Relaxed crystal structures

BiInO4 (Cmmm), relaxed in HSE06:
{"group": "Cmmm", "cell": {"a": 6.773, "b": 7.058, "c": 3.316}, "sites": [["Bi", "2a", 0, 0, 0], ["In", "2c", 0.5, 0, 0.5], ["O", "4g", 0.3015, 0, 0], ["O", "4j", 0, 0.189, 0.5]]}

BiInO4 (P2/c), relaxed in HSE06:
{"group": "P2/c", "cell": {"a": 4.921, "b": 5.874, "c": 5.374, "beta": 91.78}, "sites": [["In", "2e", 0, 0.1704, 0.25], ["Bi", "2f", 0.5, 0.6714, 0.25], ["O", "4g", 0.2333, 0.1082, 0.5846], ["O", "4g", 0.2755, 0.3988, 0.0706]]}

RbInMo2O8 (P-3m1), relaxed in HSE06:
{"group": "P-3m1", "cell": {"a": 5.855, "c": 7.813}, "sites": [["Rb", "1a", 0, 0, 0], ["In", "1b", 0, 0, 0.5], ["Mo", "2d", "1/3", "2/3", 0.2647], ["O", "2d", "1/3", "2/3", 0.0465], ["O", "6i", 0.1677, 0.8323, 0.3349]]}

RbInMo2O8 (P-3m1), relaxed in r2SCAN:
{"group": "P-3m1", "cell": {"a": 5.855, "c": 7.59}, "sites": [["Rb", "1a", 0, 0, 0], ["In", "1b", 0, 0, 0.5], ["Mo", "2d", "1/3", "2/3", 0.2558], ["O", "2d", "1/3", "2/3", 0.0292], ["O", "6i", 0.1667, 0.8333, 0.3291]]}

InVO4 (Cmcm), relaxed in HSE06:
{"group": "Cmcm", "cell": {"a": 5.719, "b": 8.581, "c": 6.66}, "sites": [["In", "4a", 0, 0, 0], ["V", "4c", 0, 0.3571, 0.25], ["O", "8f", 0, 0.2458, 0.0494], ["O", "8g", 0.2433, 0.9714, 0.25]]}

InVO4 (P2/c), relaxed in HSE06:
{"group": "P2/c", "cell": {"a": 4.724, "b": 5.635, "c": 4.921, "beta": 92.1}, "sites": [["In", "2e", 0, 0.2029, 0.25], ["V", "2f", 0.5, 0.6817, 0.25], ["O", "4g", 0.2529, 0.126, 0.6114], ["O", "4g", 0.2908, 0.4024, 0.0434]]}

InVO4 (P-1), relaxed in HSE06:
{"group": "P-1", "cell": {"a": 4.738, "b": 5.783, "c": 5.115, "alpha": 83.42, "beta": 91.39, "gamma": 82.42}, "sites": [["In", "2i", -0.0228, 0.1952, 0.2137], ["V", "2i", 0.5558, 0.6982, 0.2802], ["O", "2i", 0.2435, 0.1257, 0.583], ["O", "2i", 0.7443, 0.1224, 0.8797], ["O", "2i", 0.2649, 0.3787, -0.0095], ["O", "2i", 0.6912, 0.3882, 0.4347]]}
